Relaxed surfaces of MnFe3 (Pm-3n)

Miller indices refer to the conventional cell with roughly a = 4.6 Å. A slab's termination, or an adsorbate's site, needn't be the most stable one. Unless it was free, the lattice is the bulk crystal's, which may come from another functional.

A (100) slab (18 Fe and 6 Mn atoms, net moment 27.3 μB), relaxed in r2SCAN with the first 8 atoms held:
24
Lattice="4.6053 0 0 0 4.6053 0 0 0 26.9445" pbc="T T F"
Mn 0 0 11.745
Fe 2.303 1.151 11.745
Fe 2.303 3.454 11.745
Fe 0 2.303 12.897
Fe 1.151 0 14.048
Fe 3.454 0 14.048
Mn 2.303 2.303 14.048
Fe 0 2.303 15.199
Mn 0 0 7
Fe 2.303 1.148 7.36
Fe 2.303 3.457 7.36
Fe 0 2.303 8.195
Fe 1.146 0 9.434
Fe 3.459 0 9.434
Mn 2.303 2.303 9.521
Fe 0 2.303 10.557
Mn 0 0 16.306
Fe 2.303 1.151 16.371
Fe 2.303 3.454 16.371
Fe 0 2.303 17.536
Fe 1.127 0 18.58
Fe 3.478 0 18.58
Mn 2.303 2.303 18.725
Fe 0 2.303 19.793

A (100) slab (36 Fe and 12 Mn atoms, net moment 54.1 μB), relaxed in r2SCAN:
48
Lattice="6.5128 0 0 0 6.5128 0 0 0 28.0958" pbc="T T F"
Fe 1.628 1.628 7.165
Mn 6.459 3.31 8.197
Mn 3.31 6.459 8.197
Fe 5.763 0.856 8.438
Fe 4.007 2.4 8.438
Fe 2.4 4.007 8.438
Fe 0.856 5.763 8.438
Fe 4.885 4.885 9.34
Fe 1.628 1.628 9.418
Fe 4.076 0.809 10.595
Fe 5.694 2.447 10.595
Fe 0.809 4.076 10.595
Fe 2.447 5.694 10.595
Mn 3.262 3.262 10.657
Mn 6.507 6.507 10.657
Fe 4.885 4.885 11.703
Fe 1.628 1.628 11.753
Fe 5.695 0.813 12.905
Fe 4.074 2.444 12.905
Mn 6.512 3.258 12.892
Fe 2.444 4.074 12.905
Fe 0.813 5.695 12.905
Mn 3.258 6.512 12.892
Fe 4.885 4.885 14.038
Fe 1.628 1.628 14.058
Mn 0.001 0.001 15.204
Fe 4.069 0.818 15.191
Fe 5.7 2.439 15.191
Mn 3.255 3.255 15.204
Fe 0.818 4.069 15.191
Fe 2.439 5.7 15.191
Fe 4.885 4.885 16.343
Fe 1.628 1.628 16.393
Mn 3.251 0.006 17.439
Mn 0.006 3.251 17.439
Fe 5.704 0.819 17.501
Fe 4.065 2.437 17.501
Fe 2.437 4.065 17.501
Fe 0.819 5.704 17.501
Fe 4.885 4.885 18.678
Fe 1.628 1.628 18.755
Fe 4.113 0.75 19.658
Fe 5.656 2.506 19.658
Fe 0.75 4.113 19.658
Fe 2.506 5.656 19.658
Mn 0.054 0.054 19.899
Mn 3.203 3.203 19.899
Fe 4.885 4.885 20.93

A (211) slab (36 Fe and 12 Mn atoms, net moment 52.7 μB), relaxed in r2SCAN:
48
Lattice="6.5128 0 0 0 7.9766 0 0 0 24.6205" pbc="T T F"
Fe 2.294 3.64 7.293
Fe 4.219 7.629 7.293
Mn 6.391 2.536 7.462
Mn 0.122 6.524 7.462
Fe 1.793 0.536 7.615
Fe 4.72 4.524 7.615
Fe 3.888 2.067 8.179
Fe 2.625 6.055 8.179
Fe 5.669 0.655 8.986
Fe 0.844 4.643 8.986
Fe 1.597 2.028 9.4
Fe 4.915 6.016 9.4
Mn 3.259 0.036 9.62
Mn 3.254 4.025 9.62
Fe 5.69 3.306 9.904
Fe 0.823 7.294 9.904
Fe 4.072 2.017 10.941
Fe 2.44 6.005 10.941
Mn 6.511 1.303 11.335
Mn 0.002 5.291 11.335
Fe 1.604 3.299 11.378
Fe 4.909 7.288 11.378
Fe 2.432 0.698 11.88
Fe 4.081 4.687 11.88
Fe 5.689 3.29 12.74
Fe 0.824 7.278 12.74
Fe 4.86 0.689 13.242
Fe 1.653 4.677 13.242
Mn 3.254 2.685 13.286
Mn 3.258 6.674 13.286
Fe 0.816 1.972 13.68
Fe 5.697 5.96 13.68
Fe 2.433 0.682 14.717
Fe 4.08 4.671 14.717
Mn 0.003 3.952 15
Mn 6.51 7.94 15
Fe 4.854 1.961 15.22
Fe 1.659 5.949 15.22
Fe 2.413 3.333 15.634
Fe 4.1 7.322 15.634
Fe 0.632 1.922 16.442
Fe 5.881 5.91 16.442
Fe 5.05 3.453 17.005
Fe 1.463 7.441 17.005
Mn 3.135 1.452 17.158
Mn 3.378 5.441 17.158
Fe 5.55 0.348 17.327
Fe 0.963 4.336 17.327

A (110) slab (24 Fe and 8 Mn atoms, net moment 35.2 μB), relaxed in r2SCAN with the first 12 atoms held:
32
Lattice="4.6053 0 0 0 6.5128 0 0 0 26.4916" pbc="T T F"
Fe 2.303 0.814 11.211
Fe 0 2.442 11.211
Fe 1.151 4.885 12.025
Fe 3.454 4.885 12.025
Fe 0 0.814 12.839
Fe 2.303 2.442 12.839
Mn 2.303 0 13.653
Mn 0 3.256 13.653
Fe 2.303 4.071 14.467
Fe 0 5.699 14.467
Fe 1.151 1.628 15.281
Fe 3.454 1.628 15.281
Mn 2.303 0.249 7.078
Mn 0 3.008 7.078
Fe 2.303 3.895 7.967
Fe 0 5.874 7.967
Fe 1.151 1.628 8.939
Fe 3.454 1.628 8.939
Fe 0 4.084 9.482
Fe 2.303 5.686 9.482
Mn 2.303 3.293 10.439
Mn 0 6.476 10.439
Fe 0 4.026 16.112
Fe 2.303 5.744 16.112
Mn 0 0.039 16.842
Mn 2.303 3.217 16.842
Fe 2.303 0.791 17.957
Fe 0 2.466 17.957
Fe 1.151 4.885 18.39
Fe 3.454 4.885 18.39
Fe 0 0.493 19.32
Fe 2.303 2.764 19.32

A (210) slab (60 Fe and 20 Mn atoms, net moment 88.9 μB), relaxed in r2SCAN:
80
Lattice="4.6053 0 0 0 20.5954 0 0 0 24.5777" pbc="T T F"
Mn 0 0.027 7.025
Fe 0 4.269 7.795
Fe 0 14.658 7.828
Mn 2.303 2.978 7.899
Mn 2.303 13.395 7.923
Fe 2.303 10.574 8.091
Fe 2.303 0.34 8.199
Fe 2.303 5.594 8.223
Fe 1.168 8.242 8.336
Fe 3.437 8.242 8.336
Fe 2.303 15.974 8.257
Fe 1.166 18.604 8.354
Fe 3.439 18.604 8.354
Fe 0 2.101 8.675
Fe 0 12.441 8.651
Mn 0 6.243 9.228
Mn 0 16.614 9.261
Fe 0 10.246 9.488
Fe 0 20.577 9.659
Fe 2.303 11.847 10.04
Fe 1.158 4.083 10.143
Fe 3.448 4.083 10.143
Fe 2.303 1.566 10.162
Fe 1.154 14.419 10.151
Fe 3.451 14.419 10.151
Fe 2.303 6.689 10.252
Mn 2.303 9.272 10.306
Fe 2.303 17.039 10.304
Mn 2.303 19.583 10.376
Fe 0 8.302 10.801
Fe 0 18.609 10.874
Mn 0 2.048 11.237
Mn 0 12.315 11.182
Fe 0 6.191 11.771
Fe 0 16.499 11.802
Fe 2.303 2.587 12.246
Fe 2.303 12.881 12.153
Fe 1.147 0.012 12.325
Fe 3.458 0.012 12.325
Mn 2.303 5.149 12.289
Fe 2.303 7.711 12.331
Fe 1.147 10.286 12.253
Fe 3.458 10.286 12.253
Mn 2.303 15.447 12.289
Fe 2.303 18.012 12.425
Fe 0 4.107 12.807
Fe 0 14.394 12.776
Mn 0 8.249 13.341
Mn 0 18.578 13.396
Fe 0 12.284 13.704
Fe 0 1.995 13.777
Mn 2.303 11.311 14.202
Mn 2.303 1.026 14.272
Fe 2.303 3.609 14.326
Fe 2.303 13.854 14.274
Fe 1.158 6.215 14.435
Fe 3.448 6.215 14.435
Fe 2.303 8.731 14.415
Fe 1.154 16.474 14.427
Fe 3.451 16.474 14.427
Fe 2.303 19.046 14.537
Fe 0 10.316 14.918
Fe 0 0.052 15.089
Mn 0 14.279 15.317
Mn 0 4.055 15.35
Fe 0 8.197 15.903
Fe 0 18.453 15.927
Fe 1.168 2.056 16.242
Fe 3.437 2.056 16.242
Fe 1.166 12.289 16.224
Fe 3.439 12.289 16.224
Fe 2.303 14.919 16.321
Fe 2.303 4.704 16.354
Fe 2.303 9.958 16.379
Fe 2.303 20.319 16.486
Mn 2.303 7.32 16.678
Fe 0 16.235 16.749
Mn 2.303 17.498 16.654
Fe 0 6.028 16.783
Mn 0 10.27 17.552

A (111) slab (48 Fe and 16 Mn atoms, net moment 72.1 μB), relaxed in r2SCAN:
64
Lattice="6.5128 0 0 0 11.2806 0 0 0 24.9154" pbc="T T F"
Mn 0.009 11.278 7.145
Fe 2.697 0.416 7.92
Fe 4.8 2.055 7.916
Fe 2.307 2.977 7.892
Fe 5.964 6.177 7.873
Fe 1.44 7.809 7.895
Fe 5.573 8.774 7.924
Mn 6.487 3.798 8.391
Mn 3.276 9.365 8.451
Fe 4.885 0.047 9.122
Fe 0.865 1.391 9.096
Fe 3.966 4.229 9.073
Fe 1.674 5.737 9.068
Fe 4.113 6.957 9.102
Fe 0.775 9.847 9.111
Mn 3.279 1.884 9.925
Mn 6.494 7.517 9.924
Fe 5.726 2.378 10.446
Fe 1.593 3.778 10.403
Fe 5.691 5.134 10.425
Fe 2.465 7.992 10.438
Fe 4.865 9.411 10.471
Fe 2.452 10.79 10.457
Mn 0.003 0.009 11.118
Mn 3.249 5.63 11.13
Fe 4.07 0.431 11.82
Fe 1.608 1.9 11.802
Fe 4.098 3.306 11.82
Fe 0.811 6.078 11.804
Fe 4.848 7.537 11.82
Fe 0.845 8.95 11.799
Mn 0.009 3.764 12.45
Mn 3.247 9.397 12.466
Fe 5.699 1.449 13.095
Fe 2.412 4.21 13.117
Fe 4.921 5.624 13.096
Fe 2.446 7.082 13.111
Fe 5.672 9.855 13.095
Fe 1.649 11.261 13.113
Mn 3.253 1.871 13.797
Mn 0.007 7.531 13.786
Fe 4.905 3.75 14.444
Fe 0.805 2.371 14.458
Fe 0.791 5.168 14.477
Fe 4.078 8.027 14.49
Fe 1.664 9.382 14.512
Fe 4.043 10.782 14.469
Mn 3.275 5.643 14.992
Mn 6.49 11.276 14.99
Fe 2.391 0.489 15.819
Fe 4.885 1.833 15.794
Fe 2.482 3.314 15.805
Fe 5.656 6.203 15.813
Fe 1.583 7.424 15.848
Fe 5.803 8.931 15.843
Mn 6.493 3.796 16.464
Mn 3.283 9.363 16.524
Fe 0.56 1.464 16.995
Fe 4.196 4.387 16.992
Fe 1.816 5.351 17.021
Fe 3.805 6.984 17.043
Fe 0.949 10.184 17.024
Fe 4.969 11.106 16.999
Mn 3.247 1.883 17.771

A (321) slab (54 Fe and 18 Mn atoms, net moment 82.1 μB), relaxed in r2SCAN:
72
Lattice="7.9766 0 0 2.6589 9.9485 0 0 0 24.7419" pbc="T T F"
Fe 3.109 7.739 7.299
Mn 9.108 9.284 7.304
Mn 5.271 9.283 7.385
Fe 4.745 5.481 7.46
Fe 7.632 1.622 7.552
Fe 8.815 6.7 7.596
Fe 4.525 1.079 7.742
Fe 3.463 3.433 7.867
Fe 8.633 3.896 8.244
Fe 2.075 1.688 8.51
Fe 6.035 3.098 8.593
Mn 6.813 5.66 8.642
Mn 2.65 5.629 8.696
Fe 7.305 8.149 8.688
Fe 3.304 9.802 8.945
Fe 4.655 7.331 8.973
Fe 5.955 0.542 9.537
Fe 9.926 8.032 9.556
Fe 4.759 4.64 9.846
Fe 5.992 9.63 9.912
Mn 7.962 2.12 9.993
Mn 4.017 2.17 9.994
Fe 1.946 3.742 10.202
Fe 8.678 6.22 10.25
Fe 7.31 4.44 10.822
Fe 6.004 6.906 10.814
Fe 3.34 6.023 11.09
Mn 3.987 8.537 11.131
Mn 7.956 8.525 11.139
Fe 1.99 1.077 11.165
Fe 7.299 0.15 11.434
Fe 5.992 2.672 11.489
Fe 4.669 0.879 12.076
Fe 3.311 3.404 12.074
Fe 9.962 7.443 12.326
Fe 0.673 2.505 12.416
Mn 1.329 4.974 12.371
Mn 5.318 4.974 12.371
Fe 7.324 6.544 12.667
Fe 5.966 9.07 12.666
Fe 4.644 7.277 13.253
Fe 3.336 9.799 13.308
Mn 2.679 1.424 13.603
Mn 6.648 1.412 13.611
Fe 8.645 8.872 13.577
Fe 7.295 3.926 13.652
Fe 4.632 3.043 13.928
Fe 3.326 5.509 13.92
Fe 1.957 3.729 14.492
Fe 8.689 6.206 14.54
Mn 2.674 7.828 14.749
Mn 6.618 7.778 14.748
Fe 4.644 0.319 14.83
Fe 5.876 5.308 14.895
Fe 0.709 1.917 15.186
Fe 4.681 9.406 15.205
Fe 7.331 0.147 15.797
Fe 5.981 2.618 15.768
Mn 7.986 4.32 16.046
Fe 3.33 1.8 16.054
Mn 3.822 4.289 16.1
Fe 4.6 6.851 16.149
Fe 8.561 8.26 16.232
Fe 2.003 6.053 16.498
Fe 7.173 6.515 16.874
Fe 6.11 8.87 17
Fe 1.821 3.248 17.146
Fe 3.003 8.326 17.19
Fe 5.89 4.468 17.282
Mn 1.527 0.664 17.438
Mn 5.365 0.666 17.357
Fe 7.526 2.21 17.443

A (221) slab (42 Fe and 14 Mn atoms, net moment 62.3 μB), relaxed in r2SCAN with the first 20 atoms held:
56
Lattice="6.5128 0 0 3.2564 9.7693 0 0 0 24.6419" pbc="T T F"
Fe 4.885 3.799 10.594
Mn 3.256 0 10.978
Fe 2.442 2.442 10.978
Fe 7.327 7.327 10.978
Fe 4.885 5.97 11.361
Mn 6.513 2.171 11.745
Fe 7.327 4.613 11.745
Fe 8.955 9.498 11.745
Fe 4.885 8.141 12.129
Fe 4.071 1.9 12.513
Mn 3.256 4.342 12.513
Fe 2.442 6.784 12.513
Fe 1.628 0.543 12.897
Fe 5.699 4.071 13.28
Mn 6.513 6.513 13.28
Fe 7.327 8.955 13.28
Fe 1.628 2.714 13.664
Fe 5.699 1.357 14.048
Fe 4.071 6.241 14.048
Mn 3.256 8.684 14.048
Mn 6.897 8.754 7.006
Mn 1.014 1.819 7.243
Fe 6.083 6.223 7.242
Fe 5.094 1.129 7.696
Fe 8.018 4.597 7.707
Fe 5.621 3.746 7.905
Fe 3.832 8.83 7.953
Fe 8.212 6.888 8.349
Fe 2.722 0.663 8.624
Mn 3.307 3.099 8.573
Fe 4.116 5.757 8.587
Fe 5.695 7.885 9.249
Fe 8.156 9.095 9.223
Fe 7.231 3.008 9.477
Mn 6.5 5.444 9.565
Fe 0.799 0.384 10.032
Fe 4.926 1.564 9.955
Fe 2.478 5.104 10.144
Mn 3.312 7.587 10.228
Fe 1.647 4.9 14.432
Mn 3.228 1.104 14.733
Fe 4.038 3.567 14.904
Fe 5.663 8.411 14.914
Fe 8.133 7.117 15.144
Fe 0.827 0.771 15.649
Mn 6.575 3.222 15.567
Fe 5.775 5.734 15.592
Fe 8.119 9.328 15.874
Fe 2.413 2.85 16.446
Mn 3.208 5.555 16.38
Fe 3.851 8.023 16.403
Fe 4.824 1.75 16.613
Fe 2.728 0.294 17.042
Fe 7.447 5.03 17.027
Fe 4.962 4.123 17.188
Mn 6.648 7.538 17.202

A (310) slab (48 Fe and 16 Mn atoms, net moment 72.8 μB), relaxed in r2SCAN with the first 24 atoms held:
64
Lattice="4.6053 0 0 0 14.5632 0 0 0 26.2946" pbc="T T F"
Fe 1.151 9.466 11.145
Fe 3.454 9.466 11.145
Fe 0 1.092 11.509
Fe 2.303 12.015 11.509
Mn 2.303 0 11.873
Mn 0 7.282 11.873
Fe 2.303 2.549 12.237
Fe 0 13.471 12.237
Fe 1.151 5.097 12.601
Fe 3.454 5.097 12.601
Fe 2.303 7.646 12.965
Fe 0 11.286 12.965
Mn 0 2.913 13.329
Mn 2.303 10.194 13.329
Fe 0 9.102 13.693
Fe 2.303 12.743 13.693
Fe 1.151 0.728 14.057
Fe 3.454 0.728 14.057
Fe 2.303 3.277 14.422
Fe 0 6.917 14.422
Mn 2.303 5.825 14.786
Mn 0 13.107 14.786
Fe 0 4.733 15.15
Fe 2.303 8.374 15.15
Fe 2.303 10.58 7.138
Mn 2.303 13.168 7.33
Fe 0 14.385 7.34
Fe 2.303 1.103 7.887
Fe 0 12.092 7.902
Fe 1.168 3.663 8.418
Fe 3.437 3.663 8.418
Fe 2.303 6.021 8.564
Fe 0 9.916 8.631
Mn 2.303 8.734 8.891
Mn 0 1.562 8.995
Fe 2.303 11.347 9.257
Fe 0 7.694 9.386
Fe 1.151 13.859 9.647
Fe 3.454 13.859 9.647
Fe 0 5.442 9.897
Fe 2.303 1.809 10.063
Mn 0 11.672 10.448
Mn 2.303 4.368 10.513
Fe 2.303 6.904 10.723
Fe 0 3.324 10.867
Fe 1.157 10.931 15.604
Fe 3.448 10.931 15.604
Fe 0 2.544 15.898
Fe 2.303 13.422 15.926
Mn 2.303 1.443 16.126
Mn 0 8.677 16.233
Fe 0 0.327 16.627
Fe 2.303 4.043 16.693
Fe 1.17 6.559 16.858
Fe 3.436 6.559 16.858
Fe 2.303 9.148 17.321
Fe 0 12.65 17.301
Mn 0 4.413 17.809
Fe 0 10.406 17.947
Mn 2.303 11.702 17.971
Fe 2.303 14.341 18.051
Fe 1.149 2.076 18.206
Fe 3.457 2.076 18.206
Mn 0 14.429 19.259
